Relaxed point defects in TaVO5 (Pnma)

Each is one defect in a periodic cell, named by the atoms that it adds and removes. Nearby atoms may have rearranged, and its site needn't be the most stable one. Unless it was free, the lattice is the bulk crystal's, which may come from another functional.

One interstitial Ag atom (AgO40Ta8V8, net moment 0.6 μB), relaxed in r2SCAN with the lattice free:
57
Lattice="0.0003 -5.5063 -6.933 0.013 -5.5222 6.9457 -11.8514 -16.5287 0.0083" pbc="T T T"
O -5.808 -13.649 -6.816
O -10.391 -18.999 -5.57
O -4.548 -11.233 -4.768
O -6.802 -15.214 -4.677
Ta -11.176 -20.66 -4.566
V -4.072 -12.485 -3.728
O -11.733 -22.181 -3.6
O -9.41 -20.593 -3.625
Ag -9.395 -18.024 -3.464
V -7.761 -15.254 -3.258
O -0.107 -8.401 -3.334
O -2.426 -6.818 -3.307
O -0.071 -2.88 -3.338
O -7.633 -16.811 -2.521
Ta -0.706 -6.858 -2.367
O -4.998 -12.423 -2.287
O -7.248 -14.043 -2.204
O -10.841 -17.871 -1.295
O -1.296 -10.802 -1.264
O -1.355 -5.285 -1.273
O -10.971 -23.449 -1.167
Ta -6.588 -17.967 -1.066
Ta -6.59 -12.445 -1.11
O -1.608 -8.059 -1.005
O -6.024 -16.387 -0.181
O -8.342 -12.451 -0.211
O -6.017 -10.889 -0.171
V -1.82 -9.55 -0.238
V -1.819 -4.029 -0.237
O -8.324 -17.987 -0.132
O -3.482 -15.192 0.133
O -5.808 -13.64 0.135
O -3.481 -9.746 0.142
V -9.986 -23.316 0.23
V -10.001 -17.802 0.201
O -10.237 -21.814 0.966
O -10.281 -16.301 0.952
Ta -5.209 -15.195 1.071
Ta -5.209 -9.708 1.078
O -10.534 -19.055 1.212
O -0.875 -9.581 1.207
O -0.918 -4.152 1.221
O -6.814 -15.18 2.24
O -4.526 -11.251 2.177
Ta -11.162 -20.596 2.359
O -4.332 -8.467 2.443
O -4.334 -13.996 2.477
V -4.077 -12.503 3.228
O -11.633 -22.195 3.328
O -9.395 -20.527 3.26
O -2.384 -6.813 3.601
V -7.732 -15.287 3.681
O -7.466 -16.784 4.412
Ta -0.7 -6.851 4.545
O -5.048 -12.401 4.643
O -7.298 -14.012 4.718
O -1.483 -8.052 5.965
